Relaxed structures from a DFT study of Be on In's site at the intrinsic stacking fault on (111) in InP (F-43m)

They can include metastable forms, forms that only their symmetry keeps from distorting, and reference structures, such as a clean host or a free molecule. Many lattices were held, and may come from another functional. Learned potentials proposed many of the starting structures, and made any amorphous part.

A periodic cell with the fault and no guest (14 In and 14 P atoms), relaxed in r2SCAN:
28
Lattice="4.2048 0 0 2.1024 3.6415 0 0 0 48.0798" pbc="T T T"
P 0 0 2.567
In 4.205 2.428 3.425
P 4.205 2.428 6
In 2.102 1.214 6.859
P 2.102 1.214 9.434
In 0 0 10.292
P 0 0 12.867
In 4.205 2.428 13.725
P 4.205 2.428 16.3
In 2.102 1.214 17.158
P 2.102 1.214 19.732
In 0 0 20.595
P 0 0 23.175
In 2.102 1.214 24.036
P 2.102 1.214 26.617
In 0 0 27.474
P 0 0 30.048
In 4.205 2.428 30.906
P 4.205 2.428 33.481
In 2.102 1.214 34.339
P 2.102 1.214 36.915
In 0 0 37.773
P 0 0 40.348
In 4.205 2.428 41.206
P 4.205 2.428 43.781
In 2.102 1.214 44.639
P 2.102 1.214 47.214
In 0 0 48.072

A periodic cell with the fault and a point defect at one site (1 Be, 95 In and 96 P atoms, charge -1), relaxed in r2SCAN:
192
Lattice="12.6145 -7.283 0 0 14.566 0 0 0 27.4822" pbc="T T T"
P 6.308 -3.642 2.573
P 10.508 -3.639 2.565
P -0.001 0 2.567
P 4.204 0 2.567
P 8.41 -0.001 2.574
P 2.102 3.642 2.567
P 6.31 3.643 2.566
P 10.509 3.641 2.574
P -0.001 7.285 2.573
P 4.204 7.285 2.574
P 8.407 7.282 2.574
P 2.102 10.92 2.565
In 8.411 -4.857 3.443
In 12.61 -4.853 3.43
In 6.306 -1.213 3.437
In 10.514 -1.215 3.443
In 4.207 2.43 3.43
In 8.406 2.426 3.443
In 2.102 6.068 3.437
In 6.304 6.068 3.443
In 10.512 6.07 3.437
In -0.001 9.714 3.443
In 4.205 9.714 3.443
In 2.102 13.348 3.43
P 12.611 -4.854 6.003
P 6.307 -1.214 6.012
P 10.52 -1.218 6.02
P 4.207 2.429 6.003
P 8.402 2.422 6.02
P 12.613 2.437 6.02
P 2.102 6.069 6.012
P 6.298 6.066 6.02
P 10.511 6.069 6.012
P 4.205 9.72 6.02
P 8.416 9.705 6.02
P 2.102 13.349 6.003
In 10.523 -6.075 6.895
In 4.203 -2.415 6.895
In 8.41 -2.429 6.877
In 2.102 1.214 6.858
In 6.295 1.208 6.895
In 10.512 1.214 6.882
In 0.01 4.848 6.895
In 4.194 4.848 6.895
In 8.407 4.854 6.877
In 2.102 8.498 6.877
In 6.307 8.497 6.882
In 0 12.151 6.895
P 8.409 -2.428 9.447
P 2.102 1.213 9.414
P 8.41 4.855 9.447
P 2.102 8.496 9.447
P 10.54 -6.082 9.468
P 4.201 -2.397 9.468
P 6.279 1.201 9.468
P 10.512 1.214 9.456
P 0.025 4.837 9.468
P 4.179 4.837 9.468
P 6.307 8.496 9.456
P 0.003 12.169 9.468
In 6.298 -3.634 10.315
In 10.516 -3.644 10.31
In 8.398 0.003 10.316
In 6.303 3.639 10.31
In 10.52 3.649 10.316
In 0.002 7.271 10.315
In 4.202 7.271 10.316
In 8.421 7.286 10.316
In 2.102 10.928 10.31
In 0.045 0.026 10.406
In 4.16 0.026 10.406
In 2.102 3.589 10.406
P 6.268 -3.613 12.893
P 10.512 -3.642 12.883
P 8.365 0.019 12.893
P 6.308 3.641 12.883
P 10.551 3.67 12.893
P 0.006 7.234 12.893
P 4.199 7.234 12.893
P 8.455 7.302 12.893
P 2.103 10.924 12.883
P 0.252 0.145 12.976
P 3.953 0.145 12.976
P 2.103 3.35 12.976
In 10.624 -6.084 13.715
In 8.405 -2.426 13.727
In 4.162 -2.324 13.715
Be 2.103 1.213 13.73
In 6.196 1.199 13.715
In 10.512 1.213 13.724
In 0.069 4.766 13.715
In 4.137 4.766 13.715
In 8.415 4.858 13.727
In 2.102 8.491 13.727
In 6.307 8.496 13.724
In 0.043 12.242 13.715
P 2.104 1.214 16.011
P 10.528 -6.073 16.304
P 4.203 -2.413 16.304
P 8.412 -2.428 16.312
P 6.294 1.21 16.304
P 10.513 1.214 16.309
P 0.012 4.845 16.304
P 4.195 4.845 16.304
P 8.41 4.855 16.312
P 2.104 8.498 16.312
P 6.308 8.497 16.309
P 0.005 12.153 16.304
In 10.521 -3.646 17.148
In 0.077 0.044 17.089
In 4.13 0.044 17.089
In 2.104 3.554 17.089
In 6.301 3.637 17.149
In 2.104 10.934 17.148
In 6.299 -3.634 17.151
In 8.4 0.005 17.15
In 10.523 3.649 17.15
In 0.003 7.271 17.151
In 4.205 7.271 17.15
In 8.422 7.288 17.15
P 6.304 -3.64 19.734
P 10.515 -3.642 19.733
P 0.019 0.011 19.689
P 4.187 0.011 19.689
P 8.407 0.003 19.733
P 2.103 3.62 19.689
P 6.307 3.641 19.734
P 10.517 3.643 19.733
P 0 7.279 19.734
P 4.207 7.279 19.733
P 8.414 7.286 19.733
P 2.103 10.927 19.733
In 8.41 -4.851 20.589
In 2.103 -1.205 20.581
In 6.288 -1.202 20.564
In 10.509 -1.215 20.589
In 0.008 2.424 20.581
In 4.199 2.424 20.581
In 8.411 2.432 20.589
In 2.104 6.046 20.564
In 6.312 6.068 20.589
In 10.533 6.081 20.564
In 0.005 9.709 20.589
In 4.202 9.708 20.589
P 8.408 -4.854 23.172
P 2.102 -1.213 23.165
P 6.3 -1.209 23.153
P 10.51 -1.213 23.172
P 0.001 2.427 23.165
P 4.204 2.427 23.166
P 8.411 2.43 23.172
P 2.103 6.061 23.153
P 6.31 6.07 23.172
P 10.52 6.074 23.153
P 0.001 9.709 23.172
P 4.204 9.709 23.172
In 10.513 -6.069 24.027
In 4.204 -2.426 24.027
In 8.402 -2.423 24.024
In 2.103 1.214 24.029
In 6.306 1.214 24.027
In 10.512 1.214 24.033
In 0.001 4.854 24.027
In 4.205 4.855 24.027
In 8.418 4.86 24.024
In 2.103 8.488 24.024
In 6.308 8.497 24.033
In 0.001 12.139 24.027
P 10.511 -6.069 26.609
P 4.204 -2.428 26.609
P 8.405 -2.425 26.606
P 2.102 1.214 26.609
P 6.308 1.214 26.609
P 10.511 1.214 26.614
P -0.001 4.856 26.608
P 4.205 4.856 26.609
P 8.414 4.858 26.606
P 2.102 8.492 26.606
P 6.307 8.497 26.614
P -0.001 12.138 26.609
In 6.306 -3.641 27.477
In 10.508 -3.639 27.469
In -0.001 0 27.472
In 4.205 0 27.472
In 8.409 0 27.478
In 2.102 3.642 27.472
In 6.31 3.644 27.469
In 10.512 3.642 27.478
In -0.001 7.283 27.477
In 4.205 7.283 27.478
In 8.41 7.283 27.478
In 2.102 10.92 27.469

A periodic cell with the fault and a point defect at one site (1 Be, 95 In and 96 P atoms, charge -1), relaxed in r2SCAN:
192
Lattice="12.6145 -7.283 0 0 14.566 0 0 0 27.4822" pbc="T T T"
In 6.313 -3.645 0.011
In 10.512 -3.642 0.006
In 0 0 0.002
In 4.205 0 0.006
In 8.41 0 -0.002
In 2.103 3.641 0.006
In 6.301 3.638 0.011
In 10.512 3.641 0.006
In 0 7.29 0.011
In 4.205 7.283 -0.002
In 8.41 7.283 0.006
In 2.102 10.924 0.006
P 6.322 -3.65 2.588
P 10.514 -3.641 2.581
P 0 -0.001 2.575
P 4.204 -0.003 2.581
P 8.409 0 2.571
P 2.1 3.642 2.581
P 6.292 3.632 2.588
P 10.51 3.643 2.581
P 0 7.3 2.588
P 4.205 7.283 2.571
P 8.41 7.28 2.581
P 2.104 10.926 2.581
In 6.31 -1.217 3.442
In 10.514 -1.21 3.442
In 8.405 2.427 3.442
In 2.101 6.073 3.442
In 6.304 6.065 3.442
In 4.209 9.71 3.442
In 8.426 -4.865 3.472
In 2.099 -1.213 3.452
In 0 2.424 3.453
In 4.188 2.418 3.472
In 10.515 6.07 3.453
In 0 9.729 3.472
P 8.448 -4.878 6.05
P 2.095 -1.21 6.019
P 6.313 -1.219 6.013
P 10.513 -1.207 6.013
P 0 2.419 6.02
P 4.166 2.405 6.05
P 8.402 2.424 6.013
P 2.101 6.076 6.013
P 6.301 6.064 6.013
P 10.519 6.073 6.02
P 4.212 9.708 6.013
P 0 9.755 6.05
In 4.199 -2.425 6.869
In 8.416 -2.437 6.878
In 6.296 1.213 6.878
In 10.517 1.224 6.878
In 0 4.848 6.869
In 4.198 4.846 6.878
In 8.415 4.858 6.869
In 2.098 8.506 6.878
In 6.318 8.496 6.878
In 10.552 -6.092 6.975
In 2.062 1.19 6.975
In 0 12.184 6.975
P 8.45 -2.454 9.45
P 4.204 -2.427 9.437
P 6.264 1.192 9.45
P 10.516 1.262 9.45
P 4.164 4.828 9.45
P 0 4.854 9.437
P 8.41 4.855 9.437
P 2.099 8.545 9.45
P 6.351 8.475 9.45
P 10.763 -6.214 9.538
P 1.851 1.068 9.539
P 0 12.428 9.538
In 10.555 -3.745 10.275
In 6.313 -3.645 10.279
Be 0.001 0 10.292
In 4.094 0.014 10.275
In 8.41 0 10.287
In 2.059 3.538 10.275
In 6.302 3.638 10.279
In 10.58 3.73 10.275
In 0.001 7.289 10.279
In 4.205 7.283 10.287
In 8.521 7.297 10.275
In 2.035 11.013 10.275
P 0.001 0 12.574
P 10.514 -3.655 12.863
P 6.306 -3.64 12.865
P 4.192 0.006 12.863
P 8.41 0 12.871
P 2.101 3.628 12.863
P 6.309 3.643 12.865
P 10.524 3.65 12.863
P 0.001 7.281 12.865
P 4.205 7.283 12.871
P 8.423 7.288 12.863
P 2.092 10.933 12.863
In 10.588 -6.113 13.654
In 4.198 -2.424 13.707
In 8.417 -2.436 13.714
In 2.027 1.17 13.654
In 6.297 1.212 13.714
In 10.516 1.224 13.714
In 0 4.847 13.707
In 4.198 4.847 13.714
In 8.417 4.86 13.707
In 2.099 8.507 13.714
In 6.318 8.495 13.714
In 0 12.225 13.654
P 10.532 -6.08 16.261
P 4.207 -2.428 16.297
P 8.414 -2.43 16.303
P 2.084 1.203 16.261
P 6.304 1.212 16.303
P 10.513 1.218 16.303
P 0.001 4.857 16.297
P 4.202 4.853 16.303
P 8.409 4.855 16.297
P 2.103 8.501 16.303
P 6.312 8.495 16.303
P 0.001 12.16 16.261
In 10.518 -3.657 17.138
In 4.189 0.004 17.138
In 2.098 3.626 17.138
In 10.524 3.655 17.138
In 8.427 7.287 17.138
In 2.092 10.938 17.138
In 6.308 -3.641 17.155
In 0.001 0 17.169
In 8.411 0 17.155
In 6.308 3.642 17.155
In 0.001 7.283 17.156
In 4.206 7.283 17.155
P 6.307 -3.641 19.737
P 10.514 -3.647 19.725
P 0.001 0 19.748
P 4.201 0.002 19.725
P 8.411 0 19.738
P 2.102 3.636 19.725
P 6.309 3.642 19.737
P 10.517 3.645 19.725
P 0.001 7.282 19.737
P 4.206 7.283 19.738
P 8.416 7.285 19.725
P 2.099 10.928 19.725
In 8.412 -4.856 20.593
In 2.105 -1.215 20.599
In 6.303 -1.211 20.592
In 10.513 -1.22 20.592
In 0.001 2.43 20.599
In 4.204 2.427 20.593
In 8.416 2.431 20.592
In 2.103 6.064 20.592
In 6.313 6.072 20.592
In 10.511 6.068 20.599
In 0.001 9.713 20.593
In 4.201 9.714 20.592
P 8.41 -4.856 23.174
P 2.105 -1.215 23.18
P 6.306 -1.214 23.174
P 10.513 -1.216 23.174
P 0 2.429 23.18
P 4.205 2.427 23.174
P 8.411 2.429 23.174
P 2.102 6.067 23.174
P 6.31 6.069 23.174
P 10.511 6.068 23.181
P 0 9.711 23.174
P 4.204 9.712 23.174
In 10.512 -6.069 24.042
In 4.207 -2.428 24.047
In 8.41 -2.428 24.038
In 2.104 1.214 24.042
In 6.308 1.214 24.038
In 10.513 1.213 24.038
In 0.001 4.857 24.047
In 4.206 4.855 24.038
In 8.409 4.854 24.047
In 2.103 8.496 24.038
In 6.307 8.497 24.038
In 0.001 12.137 24.042
P 10.511 -6.069 26.619
P 4.209 -2.43 26.626
P 8.41 -2.429 26.616
P 2.103 1.214 26.619
P 6.306 1.213 26.616
P 10.513 1.214 26.616
P 0 4.859 26.626
P 4.204 4.854 26.616
P 8.406 4.853 26.626
P 2.102 8.497 26.616
P 6.308 8.496 26.616
P 0 12.137 26.619

A periodic cell with the fault and a point defect at one site (1 Be, 95 In and 96 P atoms, charge -1), relaxed in r2SCAN:
192
Lattice="12.6145 -7.283 0 0 14.566 0 0 0 27.4822" pbc="T T T"
P 6.303 -3.639 2.556
P 10.512 -3.641 2.559
P 0 0 2.562
P 4.206 0 2.559
P 8.41 0 2.568
P 2.103 3.642 2.559
P 6.312 3.644 2.557
P 10.512 3.641 2.559
P 0 7.278 2.557
P 4.205 7.283 2.569
P 8.409 7.283 2.559
P 2.103 10.924 2.559
In 8.407 -4.853 3.419
In 2.104 -1.214 3.423
In 6.306 -1.214 3.43
In 10.514 -1.215 3.43
In 0.001 2.429 3.423
In 4.209 2.43 3.419
In 8.411 2.429 3.43
In 2.102 6.068 3.43
In 6.309 6.069 3.43
In 10.512 6.069 3.423
In 0.001 9.707 3.419
In 4.205 9.712 3.43
P 8.406 -4.853 5.998
P 2.104 -1.215 6
P 6.307 -1.216 6.009
P 10.514 -1.214 6.009
P 0 2.429 6
P 4.209 2.43 5.998
P 8.409 2.429 6.009
P 2.101 6.069 6.009
P 6.308 6.067 6.009
P 10.511 6.068 6
P 0 9.706 5.998
P 4.206 9.712 6.009
In 10.509 -6.067 6.86
In 4.203 -2.426 6.88
In 8.412 -2.428 6.875
In 2.106 1.216 6.86
In 6.306 1.213 6.875
In 10.512 1.216 6.875
In 0.001 4.853 6.88
In 4.203 4.854 6.875
In 8.412 4.857 6.88
In 2.103 8.499 6.875
In 6.309 8.496 6.875
In 0 12.135 6.86
P 10.511 -6.069 9.431
P 2.104 1.214 9.431
P 0 12.137 9.431
P 4.2 -2.425 9.455
P 8.416 -2.431 9.451
P 6.302 1.21 9.451
P 10.512 1.22 9.451
P 0 4.849 9.456
P 4.199 4.852 9.451
P 8.415 4.858 9.456
P 2.103 8.503 9.451
P 6.313 8.493 9.451
In 10.514 -3.654 10.333
In 6.307 -3.641 10.315
In 0.001 0 10.294
In 4.193 0.005 10.333
In 8.41 0 10.318
In 2.101 3.629 10.334
In 6.308 3.642 10.315
In 10.522 3.65 10.333
In 0 7.282 10.315
In 4.205 7.283 10.318
In 8.422 7.287 10.333
In 2.093 10.933 10.333
P 10.515 -3.674 12.912
P 6.305 -3.641 12.891
P 0 0 12.855
P 4.176 0.014 12.913
P 8.41 0 12.897
P 2.1 3.61 12.913
P 6.309 3.642 12.891
P 10.538 3.659 12.913
P 0 7.28 12.891
P 4.205 7.283 12.897
P 8.438 7.296 12.912
P 2.076 10.942 12.912
In 10.558 -6.096 13.849
In 4.199 -2.425 13.755
In 8.417 -2.436 13.756
In 2.056 1.187 13.849
In 6.297 1.211 13.756
In 10.515 1.224 13.757
In 0 4.848 13.755
In 4.197 4.847 13.756
In 8.415 4.858 13.755
In 2.099 8.507 13.756
In 6.318 8.494 13.756
In 0 12.191 13.849
P 8.446 -2.456 16.334
P 4.201 -2.426 16.33
P 6.265 1.197 16.334
P 10.519 1.258 16.334
P 0 4.85 16.33
P 4.17 4.827 16.334
P 8.414 4.857 16.33
P 2.096 8.541 16.333
P 6.35 8.48 16.334
P 10.764 -6.215 16.42
P 1.853 1.069 16.42
P 0.001 12.428 16.42
In 10.549 -3.748 17.152
In 6.309 -3.643 17.164
Be 0.003 0 17.171
In 4.096 0.02 17.152
In 8.41 0 17.161
In 2.066 3.535 17.152
In 6.306 3.64 17.164
In 10.586 3.726 17.152
In 0 7.284 17.164
In 4.205 7.283 17.16
In 8.52 7.304 17.152
In 2.03 11.009 17.152
P 0 0 19.433
P 10.52 -3.653 19.734
P 6.309 -3.643 19.744
P 4.192 -0.001 19.734
P 8.41 0 19.739
P 2.095 3.63 19.734
P 6.306 3.64 19.743
P 10.519 3.654 19.734
P 0 7.284 19.743
P 4.205 7.283 19.739
P 8.424 7.282 19.734
P 2.097 10.936 19.734
In 2.026 -1.17 20.513
In 0 2.339 20.514
In 10.589 6.113 20.513
In 8.417 -4.86 20.588
In 6.296 -1.209 20.581
In 10.514 -1.227 20.581
In 4.199 2.423 20.588
In 8.421 2.435 20.581
In 2.101 6.056 20.581
In 6.319 6.074 20.581
In 0.001 9.718 20.588
In 4.195 9.718 20.581
P 2.084 -1.203 23.116
P 0.001 2.406 23.116
P 10.531 6.08 23.116
P 8.412 -4.856 23.172
P 6.305 -1.211 23.166
P 10.511 -1.218 23.165
P 4.204 2.427 23.173
P 8.415 2.429 23.165
P 2.104 6.065 23.166
P 6.311 6.072 23.165
P 0 9.712 23.172
P 4.201 9.711 23.165
In 10.521 -6.074 24.013
In 4.184 -2.416 23.995
In 8.406 -2.428 24.023
In 2.094 1.209 24.013
In 6.31 1.217 24.024
In 10.515 1.21 24.024
In 0.001 4.831 23.995
In 4.209 4.855 24.024
In 8.431 4.867 23.995
In 2.101 8.493 24.024
In 6.306 8.5 24.024
In 0.001 12.148 24.013
P 10.514 -6.07 26.598
P 4.197 -2.423 26.585
P 8.408 -2.427 26.606
P 2.101 1.213 26.598
P 6.31 1.215 26.606
P 10.513 1.211 26.606
P 0.001 4.846 26.585
P 4.207 4.856 26.606
P 8.418 4.86 26.585
P 2.103 8.494 26.606
P 6.306 8.498 26.606
P 0.001 12.14 26.598
In 6.299 -3.636 27.456
In 10.513 -3.643 27.459
In 0.001 0 27.463
In 4.204 0 27.459
In 8.41 0 27.47
In 2.103 3.64 27.46
In 6.317 3.646 27.456
In 10.514 3.643 27.46
In 0.001 7.273 27.456
In 4.206 7.283 27.47
In 8.412 7.283 27.46
In 2.102 10.926 27.459

A periodic cell with the fault and a point defect at one site (1 Be, 95 In and 96 P atoms, charge -1), relaxed in r2SCAN:
192
Lattice="12.6145 -7.283 0 0 14.566 0 0 0 27.4822" pbc="T T T"
P 0.019 0.011 2.5
P 4.187 0.011 2.5
P 2.103 3.62 2.5
P 6.304 -3.64 2.55
P 10.514 -3.642 2.556
P 8.408 0.003 2.551
P 6.307 3.641 2.555
P 10.516 3.643 2.551
P 0 7.279 2.55
P 4.206 7.279 2.551
P 8.413 7.286 2.551
P 2.103 10.926 2.555
In 8.409 -4.852 3.408
In 2.103 -1.203 3.396
In 6.287 -1.201 3.38
In 10.51 -1.214 3.408
In 0.009 2.423 3.396
In 4.197 2.423 3.396
In 8.412 2.431 3.408
In 2.104 6.045 3.38
In 6.312 6.069 3.408
In 10.534 6.082 3.381
In 0.003 9.708 3.408
In 4.203 9.708 3.408
P 8.409 -4.855 5.991
P 2.103 -1.212 5.981
P 6.3 -1.209 5.97
P 10.511 -1.213 5.991
P 0.003 2.426 5.981
P 4.204 2.427 5.982
P 8.412 2.429 5.991
P 2.103 6.06 5.97
P 6.309 6.07 5.991
P 10.52 6.074 5.97
P 0.001 9.709 5.991
P 4.205 9.709 5.991
In 10.515 -6.069 6.845
In 4.205 -2.426 6.844
In 8.402 -2.423 6.841
In 2.103 1.214 6.848
In 6.306 1.214 6.845
In 0.002 4.853 6.844
In 4.205 4.854 6.845
In 8.418 4.86 6.841
In 2.103 8.488 6.841
In 0.002 12.14 6.845
In 10.513 1.214 6.854
In 6.308 8.497 6.854
P 10.513 -6.07 9.425
P 4.206 -2.427 9.425
P 8.408 -2.426 9.423
P 2.103 1.214 9.428
P 6.308 1.213 9.425
P 10.513 1.214 9.434
P 0.001 4.856 9.425
P 4.205 4.856 9.425
P 8.413 4.857 9.423
P 2.103 8.494 9.423
P 6.308 8.497 9.434
P 0 12.139 9.425
In 6.308 -3.64 10.298
In 10.511 -3.641 10.291
In 0.001 0 10.296
In 4.206 0 10.295
In 8.409 -0.001 10.298
In 2.103 3.642 10.295
In 6.31 3.643 10.291
In 10.513 3.643 10.298
In 0.002 7.282 10.298
In 4.204 7.282 10.298
In 8.412 7.282 10.298
In 2.103 10.923 10.291
P 6.309 -3.639 12.882
P 10.513 -3.642 12.875
P 0 -0.001 12.879
P 4.206 -0.001 12.878
P 8.409 -0.003 12.882
P 2.103 3.642 12.878
P 6.306 3.641 12.875
P 10.51 3.644 12.882
P 0.004 7.283 12.882
P 4.202 7.283 12.882
P 8.411 7.28 12.882
P 2.103 10.925 12.875
In 2.103 1.214 13.746
In 10.512 1.213 13.745
In 6.307 8.496 13.745
In 10.513 -6.068 13.75
In 4.204 -2.428 13.75
In 8.415 -2.431 13.756
In 6.307 1.214 13.75
In 0 4.854 13.75
In 4.205 4.854 13.75
In 8.405 4.852 13.756
In 2.103 8.503 13.756
In 0.001 12.138 13.75
P 4.207 -2.426 16.331
P 8.425 -2.437 16.339
P 2.102 1.213 16.325
P 6.307 1.211 16.331
P 10.512 1.213 16.324
P 8.395 4.847 16.339
P 0.003 4.855 16.331
P 4.203 4.855 16.331
P 12.613 4.857 16.331
P 2.103 8.514 16.339
P 6.307 8.497 16.324
P 10.513 8.494 16.331
In 10.529 -3.652 17.221
In 6.311 -3.642 17.192
In 0.003 0.002 17.202
In 4.202 0.002 17.202
In 8.412 -0.004 17.192
In 2.103 3.638 17.202
In 6.291 3.632 17.221
In 10.508 3.641 17.192
In 0.002 7.286 17.192
In 4.203 7.286 17.192
In 8.408 7.28 17.192
In 2.103 10.944 17.221
P 10.55 -3.664 19.798
P 6.313 -3.643 19.763
P 0.006 0.003 19.769
P 4.198 0.004 19.769
P 8.415 -0.005 19.763
P 2.102 3.633 19.769
P 6.268 3.619 19.798
P 10.505 3.639 19.763
P 0.002 7.289 19.763
P 4.203 7.289 19.763
P 8.404 7.278 19.763
P 2.102 10.969 19.798
In 8.42 -4.856 20.626
In 6.301 -1.21 20.621
In 10.518 -1.223 20.626
In 8.398 2.427 20.626
In 2.103 6.062 20.621
In 6.301 6.059 20.626
In 10.518 6.072 20.621
In 0.005 9.72 20.626
In 4.2 9.72 20.626
In 2.102 -1.168 20.723
In 0.04 2.404 20.724
In 4.164 2.404 20.724
P 8.452 -4.874 23.198
P 6.304 -1.211 23.191
P 10.549 -1.24 23.198
P 8.368 2.409 23.198
P 6.271 6.042 23.198
P 2.103 6.064 23.191
P 10.516 6.071 23.19
P 0.005 9.756 23.198
P 4.201 9.756 23.198
P 2.103 -0.925 23.289
P 0.25 2.284 23.289
P 3.955 2.283 23.289
In 10.622 -6.049 24.019
In 8.413 -2.429 24.027
In 4.134 -2.343 24.02
Be 2.104 1.214 24.037
In 6.198 1.234 24.02
In 10.512 1.214 24.029
In 0.038 4.751 24.02
In 4.168 4.751 24.02
In 8.408 4.854 24.028
In 2.103 8.5 24.027
In 6.308 8.496 24.029
In 0.072 12.223 24.019
P 2.103 1.214 26.299
P 10.525 -6.071 26.602
P 4.201 -2.416 26.602
P 8.412 -2.429 26.608
P 6.295 1.212 26.602
P 10.512 1.214 26.607
P 0.008 4.846 26.602
P 4.198 4.846 26.602
P 8.409 4.854 26.608
P 2.103 8.499 26.608
P 6.308 8.497 26.607
P 0.005 12.15 26.601
In 6.299 -3.634 27.449
In 0.077 0.044 27.379
In 4.129 0.044 27.38
In 8.399 0.004 27.449
In 2.103 3.554 27.38
In 10.522 3.649 27.449
In 0.003 7.272 27.449
In 4.204 7.272 27.449
In 8.421 7.287 27.449
In 10.52 -3.645 27.453
In 6.301 3.638 27.453
In 2.103 10.933 27.453

A periodic cell with the fault and a point defect at one site (1 Be, 95 In and 96 P atoms, charge -1), relaxed in r2SCAN:
192
Lattice="12.6145 -7.283 0 0 14.566 0 0 0 27.4822" pbc="T T T"
P -0.001 0.001 2.252
P 10.519 -3.651 2.553
P 6.308 -3.642 2.558
P 4.192 -0.001 2.553
P 8.409 0.001 2.559
P 2.094 3.633 2.553
P 6.305 3.641 2.558
P 10.516 3.654 2.553
P -0.001 7.286 2.558
P 4.204 7.284 2.559
P 8.421 7.282 2.553
P 2.097 10.937 2.553
In 2.026 -1.169 3.332
In 0 2.341 3.332
In 10.587 6.114 3.332
In 8.416 -4.858 3.405
In 6.296 -1.209 3.401
In 10.514 -1.225 3.401
In 4.198 2.425 3.405
In 8.418 2.436 3.401
In 2.1 6.059 3.401
In 6.318 6.074 3.401
In 0 9.719 3.405
In 4.196 9.719 3.401
P 2.083 -1.202 5.935
P -0.001 2.407 5.935
P 10.529 6.081 5.935
P 8.41 -4.855 5.989
P 6.303 -1.21 5.985
P 10.51 -1.217 5.985
P 4.202 2.428 5.989
P 8.412 2.43 5.985
P 2.102 6.066 5.985
P 6.309 6.072 5.984
P -0.001 9.713 5.989
P 4.2 9.713 5.985
In 10.52 -6.073 6.831
In 4.183 -2.415 6.815
In 8.405 -2.428 6.841
In 2.093 1.21 6.831
In 6.307 1.218 6.841
In 10.513 1.212 6.841
In -0.001 4.832 6.815
In 4.207 4.856 6.841
In 8.43 4.868 6.815
In 2.099 8.496 6.841
In 6.305 8.501 6.841
In -0.001 12.149 6.831
P 10.513 -6.069 9.415
P 4.196 -2.422 9.404
P 8.407 -2.427 9.423
P 2.1 1.214 9.415
P 6.307 1.215 9.423
P 10.511 1.214 9.423
P -0.001 4.847 9.404
P 4.205 4.856 9.423
P 8.416 4.86 9.404
P 12.613 4.858 9.415
P 2.101 8.497 9.423
P 6.305 8.498 9.423
In 6.299 -3.636 10.278
In 10.512 -3.643 10.283
In -0.001 0.001 10.285
In 4.201 0.001 10.283
In 8.409 0.001 10.288
In 2.1 3.64 10.283
In 6.314 3.647 10.278
In 10.512 3.644 10.283
In -0.001 7.275 10.277
In 4.204 7.284 10.288
In 8.411 7.284 10.283
In 2.1 10.928 10.283
P 6.303 -3.639 12.866
P 10.513 -3.641 12.87
P -0.001 0.001 12.871
P 4.204 -0.001 12.87
P 8.409 0.001 12.873
P 2.101 3.642 12.87
P 6.31 3.644 12.866
P 10.511 3.643 12.87
P -0.001 7.28 12.865
P 4.204 7.284 12.873
P 8.409 7.282 12.87
P 2.102 10.926 12.87
In 10.511 -6.068 13.737
In 4.204 -2.427 13.743
In 8.407 -2.429 13.735
In 2.102 1.214 13.737
In 6.305 1.217 13.735
In 10.514 1.214 13.735
In -0.001 4.856 13.743
In 4.206 4.854 13.735
In 8.409 4.856 13.743
In 2.099 8.497 13.735
In 6.307 8.5 13.735
In -0.001 12.138 13.737
P 10.512 -6.069 16.32
P 4.208 -2.429 16.327
P 8.411 -2.429 16.319
P 2.103 1.214 16.32
P 6.306 1.215 16.319
P 10.514 1.215 16.319
P 0.001 4.859 16.327
P 4.205 4.854 16.319
P 8.407 4.854 16.327
P 2.102 8.499 16.319
P 6.309 8.498 16.319
P 0 12.138 16.32
In 6.313 -3.644 17.194
In 10.512 -3.642 17.189
In 0.001 0.001 17.185
In 4.205 0.001 17.189
In 8.41 0 17.18
In 2.103 3.641 17.189
In 6.302 3.639 17.194
In 10.513 3.642 17.189
In 0.001 7.29 17.194
In 4.205 7.283 17.18
In 8.41 7.284 17.189
In 2.102 10.925 17.189
P 6.323 -3.649 19.77
P 10.516 -3.641 19.763
P 0.001 0 19.758
P 4.205 -0.002 19.763
P 8.411 0 19.754
P 2.101 3.642 19.763
P 6.294 3.633 19.77
P 10.512 3.644 19.763
P 0.001 7.3 19.77
P 4.206 7.283 19.754
P 8.412 7.281 19.763
P 2.105 10.927 19.763
In 2.101 -1.212 20.636
In 6.311 -1.217 20.625
In 10.515 -1.21 20.625
In 0.001 2.425 20.636
In 8.407 2.427 20.625
In 2.102 6.073 20.625
In 6.306 6.066 20.625
In 10.516 6.071 20.636
In 4.21 9.711 20.625
In 8.427 -4.864 20.653
In 4.19 2.419 20.654
In 0.001 9.73 20.654
P 8.449 -4.877 23.231
P 2.097 -1.21 23.203
P 6.313 -1.218 23.196
P 10.515 -1.207 23.196
P 0.001 2.42 23.203
P 4.167 2.406 23.232
P 8.404 2.426 23.196
P 2.102 6.076 23.196
P 6.303 6.065 23.196
P 10.52 6.073 23.203
P 4.213 9.709 23.196
P 0.001 9.755 23.232
In 4.2 -2.424 24.055
In 8.417 -2.436 24.059
In 6.298 1.213 24.06
In 10.518 1.224 24.06
In 0.001 4.849 24.055
In 4.2 4.847 24.06
In 8.417 4.859 24.054
In 2.099 8.507 24.06
In 6.319 8.496 24.059
In 10.553 -6.092 24.157
In 2.063 1.191 24.157
In 0.001 12.185 24.157
P 8.446 -2.453 26.631
P 4.201 -2.425 26.624
P 6.266 1.196 26.632
P 10.517 1.26 26.631
P 4.168 4.829 26.631
P 0 4.851 26.624
P 8.414 4.858 26.624
P 2.098 8.542 26.631
P 6.349 8.479 26.631
P 10.762 -6.213 26.722
P 1.853 1.07 26.723
P 0 12.427 26.723
In 10.549 -3.745 27.453
In 6.31 -3.642 27.46
Be 0.001 0.001 27.471
In 4.096 0.021 27.453
In 8.41 0.001 27.463
In 2.066 3.538 27.453
In 6.305 3.64 27.46
In 10.585 3.726 27.453
In 0.001 7.286 27.46
In 4.205 7.283 27.463
In 8.519 7.304 27.453
In 2.031 11.009 27.453
